Relaxed surfaces of CaAl2O4 (P21/c)

Miller indices refer to the conventional cell with roughly a = 8.0 Å, b = 8.7 Å, c = 10.4 Å, beta = 95.0°. A slab's termination, or an adsorbate's site, needn't be the most stable one. Unless it was free, the lattice is the bulk crystal's, which may come from another functional.

A (100) slab (32 Al, 16 Ca and 64 O atoms), relaxed in r2SCAN with the first 52 atoms held:
112
Lattice="8.6038 0 0 0 10.2723 0 0 0 30.8508" pbc="T T F"
Ca 6.379 2.58 11.746
Ca 6.527 7.716 11.746
O 3.73 1.099 12.662
O 0.572 6.235 12.662
Al 5.141 5.098 13.02
Al 7.764 10.235 13.02
Al 3.371 2.768 13.105
Al 0.931 7.905 13.105
O 0.647 0.902 13.174
O 3.655 6.038 13.174
O 7.934 3.561 13.284
O 4.972 8.697 13.284
Al 4.811 0.134 13.643
O 6.404 0.918 13.606
Al 8.095 5.27 13.643
O 6.501 6.054 13.606
O 4.864 3.504 13.727
O 8.041 8.64 13.727
Al 0.481 2.456 14.012
Al 3.821 7.592 14.012
O 2.085 3.118 14.232
O 2.217 8.254 14.232
O 4.169 0.39 15.259
O 0.133 5.526 15.259
Ca 6.145 2.446 15.418
Ca 2.459 5.075 15.433
Ca 6.761 7.582 15.418
Ca 1.843 10.211 15.433
O 8.471 1.995 15.592
O 4.435 7.131 15.592
O 6.519 4.403 16.619
O 6.387 9.539 16.619
Al 8.123 5.065 16.839
Al 4.782 10.201 16.839
O 3.74 4.017 17.124
O 0.562 9.153 17.124
O 2.102 1.467 17.245
Al 0.509 2.251 17.207
O 2.2 6.603 17.245
Al 3.793 7.387 17.207
O 0.67 3.96 17.567
O 3.632 9.096 17.567
O 4.949 1.483 17.677
Al 5.233 4.752 17.745
O 7.957 6.619 17.677
Al 7.673 9.889 17.745
Al 3.463 2.422 17.83
Al 0.839 7.559 17.83
O 8.032 1.286 18.189
O 4.874 6.422 18.189
Ca 2.225 4.941 19.104
Ca 2.077 10.077 19.104
O 4.113 7.397 7.611
Ca 2.555 5.661 7.682
O 0.587 4.546 8.088
Ca 6.275 7.653 8.097
O 6.481 5.382 8.619
O 6.308 9.95 8.724
O 3.74 4.635 9.247
Al 8.115 5.438 9.242
Al 3.646 7.92 9.205
O 0.571 9.73 9.249
Al 4.904 0.37 9.404
O 2.033 2.266 9.375
Al 0.529 3.146 9.355
O 2.101 7.1 9.426
Al 7.71 0.257 9.681
O 8.002 7.172 9.711
O 3.592 9.609 9.672
O 7.875 1.983 9.769
Al 5.22 5.41 9.806
O 4.826 1.971 9.944
Al 3.45 3.055 9.963
Al 0.811 8.181 9.957
O 4.957 7.157 10.142
O 0.186 4.45 10.526
Ca 2.016 0.482 11.075
Ca 2.123 5.507 11.301
O 7.216 9.993 11.332
O 5.646 4.758 11.363
O 2.992 3.48 11.59
O 1.325 8.606 11.574
O 5.611 4.04 19.261
O 7.278 9.187 19.277
Ca 6.48 2.014 19.549
O 2.958 2.763 19.488
O 1.388 7.8 19.519
Ca 6.588 7.039 19.776
O 8.418 3.071 20.324
O 3.647 0.364 20.709
Al 5.154 4.466 20.887
O 3.778 5.55 20.907
Al 7.793 9.613 20.894
Al 3.384 2.111 21.044
O 0.602 0.349 21.14
O 0.728 5.538 21.082
Al 0.893 7.264 21.17
O 5.011 8.184 21.179
O 6.503 0.421 21.425
Al 3.7 7.151 21.447
Al 8.075 4.375 21.496
O 6.57 5.255 21.476
Al 0.489 2.083 21.608
O 4.864 2.886 21.604
O 8.033 8.063 21.602
Al 4.958 9.873 21.646
O 2.296 7.843 22.127
O 2.123 2.139 22.232
O 8.017 2.975 22.762
Ca 2.329 10.141 22.754
O 4.491 0.123 23.24
Ca 6.049 1.86 23.168

A (100) slab (32 Al, 16 Ca and 64 O atoms), relaxed in r2SCAN with the first 52 atoms held:
112
Lattice="8.6038 0 0 0 10.2723 0 0 0 31.0171" pbc="T T F"
O 8.471 2.683 11.721
O 4.435 7.819 11.721
O 6.519 5.09 12.748
O 6.387 10.227 12.748
Al 4.782 0.616 12.968
Al 8.123 5.753 12.968
Al 0.509 2.939 13.337
O 3.74 4.705 13.253
Al 3.793 8.075 13.337
O 0.562 9.841 13.253
O 2.102 2.154 13.374
O 2.2 7.29 13.374
O 0.67 4.648 13.696
O 3.632 9.784 13.696
O 4.949 2.171 13.806
O 7.957 7.307 13.806
Al 7.673 0.304 13.875
Al 5.233 5.44 13.875
Al 3.463 3.11 13.96
Al 0.839 8.246 13.96
O 8.032 1.974 14.318
O 4.874 7.11 14.318
Ca 2.077 0.493 15.234
Ca 2.225 5.629 15.234
O 5.66 4.741 15.418
O 7.246 9.877 15.418
O 2.944 3.468 15.599
O 1.358 8.604 15.599
Ca 6.379 2.58 15.784
Ca 6.527 7.716 15.784
O 3.73 1.099 16.699
O 0.572 6.235 16.699
Al 3.371 2.768 17.143
Al 5.141 5.098 17.058
Al 0.931 7.905 17.143
Al 7.764 10.235 17.058
O 0.647 0.902 17.211
O 3.655 6.038 17.211
O 7.934 3.561 17.321
O 4.972 8.697 17.321
O 6.404 0.918 17.643
O 6.501 6.054 17.643
Al 4.811 0.134 17.68
Al 8.095 5.27 17.68
O 4.864 3.504 17.764
O 8.041 8.64 17.764
Al 0.481 2.456 18.049
Al 3.821 7.592 18.049
O 2.085 3.118 18.269
O 2.217 8.254 18.269
O 4.169 0.39 19.296
O 0.133 5.526 19.296
O 5.703 5.027 7.806
O 7.202 10.163 7.806
Ca 6.226 2.974 8.079
Ca 6.68 8.11 8.079
O 4.207 1.796 8.694
O 0.095 6.932 8.694
Al 7.885 0.338 9.306
Al 5.021 5.474 9.306
O 8.024 4.001 9.378
O 4.881 9.138 9.378
Al 5.039 0.571 9.626
O 0.747 1.259 9.574
Al 7.866 5.707 9.626
O 3.555 6.395 9.574
O 6.574 1.359 9.972
O 6.331 6.495 9.972
Al 3.666 2.724 10.057
Al 0.546 2.898 10.125
Al 0.636 7.86 10.057
Al 3.756 8.034 10.125
O 4.852 3.98 10.295
O 8.053 9.116 10.295
O 2.167 3.482 10.43
O 2.134 8.618 10.43
O 4.152 1.191 11.249
O 0.15 6.327 11.249
Ca 1.742 0.4 11.487
Ca 2.56 5.536 11.487
Ca 6.286 2.957 11.705
Ca 6.62 8.093 11.705
Ca 1.984 0.116 19.313
Ca 2.318 5.252 19.313
Ca 6.044 2.673 19.53
Ca 6.862 7.809 19.53
O 8.453 1.881 19.768
O 4.452 7.018 19.768
O 6.436 4.727 20.588
O 6.469 9.863 20.588
O 3.751 4.229 20.722
O 0.55 9.365 20.722
Al 4.848 0.175 20.892
Al 8.058 5.311 20.892
Al 7.968 0.348 20.96
O 2.272 1.714 21.046
Al 4.938 5.484 20.96
O 2.029 6.85 21.046
O 5.049 1.814 21.443
Al 0.737 2.502 21.391
O 7.857 6.95 21.443
Al 3.564 7.638 21.391
O 0.579 4.207 21.639
O 3.723 9.344 21.639
Al 3.583 2.735 21.712
Al 0.719 7.871 21.712
O 8.508 1.277 22.323
O 4.397 6.413 22.323
Ca 1.924 0.098 22.938
Ca 2.378 5.235 22.938
O 2.901 3.182 23.212
O 1.401 8.318 23.212

A (010) slab (32 Al, 16 Ca and 64 O atoms), relaxed in r2SCAN with the first 56 atoms held:
112
Lattice="7.9377 0 0 0.8901 10.2336 0 0 0 31.7425" pbc="T T F"
Ca 8.489 6.427 11.812
Ca 4.82 6.612 12.046
O 6.816 8.106 12.071
O 2.024 9.49 12.054
Ca 4.375 1.495 12.194
O 6.371 2.989 12.169
O 1.579 4.374 12.186
Ca 8.044 1.31 12.428
O 4.713 9.608 12.913
Al 3.115 9.044 13.34
Al 6.316 9.109 13.432
O 2.44 2.074 13.624
O 6.267 5.501 13.601
O 6.268 0.403 13.709
O 3.413 7.343 13.699
Al 1.741 3.695 13.791
Al 6.477 3.767 13.762
O 0.764 6.861 14.138
O 8.064 3.373 14.404
O 5.415 2.891 14.843
Al 2.351 6.466 14.78
Al 7.087 6.539 14.752
O 2.56 9.831 14.833
O 2.561 4.733 14.941
O 6.387 8.16 14.918
Al 2.512 1.125 15.11
Al 5.712 1.189 15.202
O 4.114 0.626 15.629
Ca 0.784 8.924 16.114
Ca 4.453 8.739 16.348
O 7.249 5.86 16.356
O 2.457 7.244 16.373
O 6.804 0.743 16.488
O 2.012 2.128 16.471
Ca 4.008 3.622 16.496
Ca 0.339 3.807 16.73
O 4.559 5.743 17.215
Al 6.157 6.306 17.642
Al 2.957 6.241 17.734
O 5.942 3.043 17.926
O 3.006 9.849 17.903
O 2.115 4.714 18.011
O 5.86 8.008 18.001
Al 1.906 1.349 18.064
Al 6.642 1.422 18.092
O 8.509 8.49 18.44
O 0.319 1.744 18.706
O 2.968 2.226 19.145
O 6.713 5.519 19.135
Al 2.186 8.812 19.053
Al 6.922 8.884 19.082
O 5.822 0.384 19.243
O 2.886 7.191 19.22
Al 5.871 3.992 19.412
Al 2.67 3.928 19.504
O 4.268 4.491 19.931
O 7.539 6.116 7.752
Ca 8.495 8.184 7.765
O 1.974 2.425 7.899
O 2.764 7.698 7.897
Ca 4.686 9.178 8.144
O 6.995 10.224 8.1
Ca 3.869 3.492 8.272
Ca 0.357 4.059 8.475
O 4.667 5.633 8.488
Al 6.259 6.237 8.91
Al 3.178 6.446 9.03
Al 6.475 1.173 9.349
O 5.818 2.857 9.27
Al 1.808 1.499 9.374
O 2.235 4.943 9.419
O 5.929 7.885 9.455
O 3.148 10.045 9.46
O 0.158 1.666 9.925
O 8.598 8.358 9.993
O 6.898 5.282 10.316
Al 2.302 8.845 10.446
O 2.897 2.377 10.484
Al 6.98 8.864 10.492
O 3.13 7.282 10.614
Al 5.911 3.886 10.737
O 5.81 0.338 10.772
Al 2.711 4.07 10.911
O 4.353 4.515 11.266
Ca 0.597 6.37 20.273
Ca 4.841 6.592 20.6
O 1.989 9.432 20.638
Ca 4.451 1.57 20.702
O 6.346 2.987 20.763
O 6.656 8.252 20.763
O 1.728 4.505 20.859
Ca 8.02 1.219 21.275
O 4.533 9.863 21.914
Al 2.93 9.028 22.032
O 6.502 5.493 22.076
O 2.856 2.181 22.241
O 3.457 7.364 22.233
Al 6.169 9.247 22.229
Al 1.902 3.628 22.44
Al 6.682 3.75 22.356
O 6.078 0.579 22.464
O 0.848 6.927 22.634
O 0.299 3.048 22.672
Al 2.385 6.297 23.003
Al 7.123 6.811 22.958
O 2.307 10.104 23.24
Al 2.869 0.795 23.311
O 6.27 8.121 23.519
O 5.696 3.196 23.643
O 2.555 4.757 23.577
Al 5.452 1.557 23.8
O 4.092 0.854 24.498

A (10-1) slab (32 Al, 16 Ca and 64 O atoms), relaxed in r2SCAN with the first 44 atoms held:
112
Lattice="8.6038 0 0 0 12.4256 0 0 0 28.3142" pbc="T T F"
Ca 2.459 9.482 11.692
Al 0.839 0.498 11.961
O 7.246 2.684 12.048
O 2.085 7.209 12.011
O 3.73 4.652 12.085
O 2.2 11.814 12.118
Al 0.481 6.558 12.262
O 7.957 12.102 12.44
O 0.647 4.826 12.605
Al 8.123 10.37 12.783
O 6.404 5.113 12.928
O 1.358 1.818 12.998
O 6.519 9.719 13.035
O 4.874 12.275 12.961
Al 7.764 4.004 13.085
Ca 6.145 7.445 13.353
Al 4.811 4.532 13.456
Ca 6.527 1.25 13.705
O 3.74 9.742 13.669
Al 5.233 10.705 13.681
O 8.471 7.208 13.775
O 0.67 9.98 14.047
O 4.972 2.985 14.267
O 4.169 5.758 14.539
Al 0.931 2.26 14.633
O 8.041 3.224 14.645
Ca 2.225 11.716 14.609
Al 0.509 8.434 14.858
Ca 1.843 5.521 14.961
Al 3.463 8.962 15.229
O 2.217 3.247 15.279
O 5.66 11.148 15.317
O 0.572 0.69 15.354
O 2.102 7.852 15.386
Al 3.821 2.596 15.531
O 4.949 8.14 15.709
O 3.655 0.864 15.874
Al 4.782 6.408 16.052
O 6.501 1.152 16.197
O 8.032 8.314 16.229
O 6.387 5.757 16.303
O 2.944 10.282 16.266
Al 5.141 0.042 16.354
Ca 6.761 3.484 16.622
Ca 2.019 7.616 7.658
O 1.887 3.601 7.908
O 3.715 6.16 8.044
O 0.43 6.119 8.193
O 4 0.042 8.441
Al 3.3 4.47 8.504
O 4.059 9.005 8.484
Ca 1.502 0.402 8.653
O 6.385 6.968 8.736
O 0.331 8.618 8.703
Al 0.765 4.561 8.839
Al 4.737 7.401 8.898
O 8.25 11.51 8.86
O 4.529 3.335 8.972
Al 3.818 10.732 9.022
Al 8.031 7.201 9.171
Al 4.639 1.575 9.3
O 2.121 10.678 9.372
Al 0.468 10.142 9.483
O 7.99 3.822 9.603
O 6.316 1.321 9.777
O 2.221 5.006 9.984
Al 7.633 2.296 10.379
Ca 6.205 5.167 10.388
Ca 6.715 11.646 10.387
O 0.57 1.387 10.455
O 4.482 6.902 10.607
O 3.606 1.382 10.744
O 4.497 10.925 10.656
O 7.982 6.729 10.899
Al 3.097 6.027 11.193
O 0.14 9.856 11.209
Ca 2.236 3.119 11.4
Al 3.8 12.298 11.582
Al 8.102 0.668 16.732
Ca 6.538 9.847 16.914
O 4.442 3.11 17.105
Al 7.399 6.939 17.121
O 3.68 6.237 17.415
O 7.908 11.584 17.57
O 0.195 2.041 17.658
O 0.18 6.064 17.707
Ca 2.414 1.32 17.927
Ca 1.903 7.798 17.926
Al 3.331 10.669 17.935
O 4.872 11.579 17.859
O 6.523 7.96 18.331
O 2.015 11.645 18.537
O 3.688 9.144 18.711
Al 4.77 2.823 18.831
O 6.423 2.288 18.942
Al 0.337 11.391 19.014
Al 3.729 5.765 19.143
Al 8.12 2.234 19.292
O 0.227 9.631 19.342
Al 0.435 5.565 19.416
O 3.948 1.456 19.454
Al 5.066 8.405 19.475
O 4.633 4.347 19.611
O 2.083 5.998 19.579
Ca 5.804 0.139 19.661
O 8.361 3.961 19.83
Al 7.602 8.496 19.811
O 8.302 0.498 19.873
O 4.732 6.847 20.121
O 8.017 6.806 20.27
O 6.189 9.365 20.406
Ca 6.321 5.35 20.656

A (110) slab (32 Al, 16 Ca and 64 O atoms), relaxed in r2SCAN with the first 48 atoms held:
112
Lattice="10.2723 0 0 -0.6878 11.6858 0 0 0 26.5986" pbc="T T F"
O 4.705 3.747 11.258
O 3.561 9.747 11.27
Al 8.075 3.764 11.356
O 8.604 7.089 11.374
O 9.784 4.126 11.511
Ca 3.134 0.822 11.63
Al 3.11 4.429 11.591
Ca 0.493 6.312 11.591
Al 5.27 9.871 11.643
Ca 5.629 6.203 11.691
O 6.235 8.411 11.652
O 8.64 9.967 11.668
Al 0.616 2.787 11.754
Ca 8.27 0.368 12.047
O 0.902 8.702 12.08
Al 7.905 8.447 12.221
O 3.468 5.921 12.447
O 2.171 3.231 12.484
Al 2.456 9.392 12.584
O -0.046 1.457 12.678
Al 5.44 3.068 12.726
O 5.09 1.359 12.767
O 7.11 3.633 12.81
O 5.526 10.492 13.266
O 1.995 10.913 13.332
O 1.099 6.086 13.789
O 3.118 8.36 13.831
Al 2.768 6.651 13.872
O 8.254 8.262 13.921
Al 5.753 0.327 14.015
O 6.038 6.488 14.115
O 4.741 3.799 14.151
Al 0.304 1.272 14.377
O 7.307 1.017 14.519
Ca -0.061 9.351 14.552
Al 7.592 6.932 14.844
O 1.974 1.308 14.947
Ca 2.58 3.517 14.907
O 9.153 11.438 14.93
Ca 7.716 3.407 15.007
Al 5.098 5.29 15.008
Ca 5.075 8.897 14.969
Al 2.251 11.534 14.956
O 8.697 5.593 15.087
O 9.877 2.63 15.225
Al 0.134 5.955 15.243
O 3.504 5.972 15.341
O 3.96 11.658 15.329
O 1.652 6.382 7.792
O 1.974 0.496 8.048
O 3.947 2.992 8.174
O 9.113 2.978 8.234
O 6.857 0.955 8.336
Al 3.335 1.469 8.398
Ca 0.558 4.177 8.617
O 5.004 9.681 8.579
Al 0.525 7.433 8.732
O 7.138 7.673 8.938
Al 5.47 8.046 8.933
Al 8.372 1.647 8.968
O 9.681 6.154 9.131
Al 5.233 11.446 9.143
Ca 5.845 3.298 9.19
Al 2.764 6.383 9.182
O -0.322 8.964 9.225
Ca 7.877 9.915 9.209
Ca 2.515 9.954 9.225
O 9.452 0.266 9.312
O 4.483 6.719 9.301
O 4.298 0.392 9.425
Al 0.881 0.588 9.421
Al 8.119 6.445 9.807
O 1.913 7.812 9.8
O 1.292 2.096 10.232
O 2.209 5.046 10.209
O 7.22 4.999 10.304
O 0.919 11.046 10.517
O 7.773 2.201 10.593
O 6.127 10.967 10.573
Al -0.025 9.617 10.918
Al 8.234 0.103 15.681
O 0.436 7.518 16.006
O 1.394 10.438 16.026
O 6.602 10.359 16.082
O 0.988 4.72 16.295
O 5.999 4.673 16.389
O 6.917 7.623 16.367
O 6.295 1.907 16.798
Al 0.09 3.274 16.792
Al 7.327 9.131 17.177
O 3.911 9.327 17.173
O 3.725 3 17.297
O 9.029 9.453 17.286
O 8.53 0.755 17.373
Al 5.444 3.336 17.417
Ca 2.364 6.421 17.408
Ca -0.356 11.49 17.39
Ca 5.006 11.451 17.374
O 8.8 3.565 17.467
Al 2.288 9.959 17.456
Al -0.163 8.072 17.631
Al 2.739 1.673 17.665
O 1.071 2.046 17.66
Al 7.684 2.286 17.866
O 3.205 0.038 18.02
Ca 7.651 5.542 17.981
Al 4.874 8.25 18.201
O 1.352 8.764 18.262
O 4.261 6.727 18.424
O 9.368 6.741 18.365
O 6.234 9.223 18.55
O 6.557 3.337 18.807
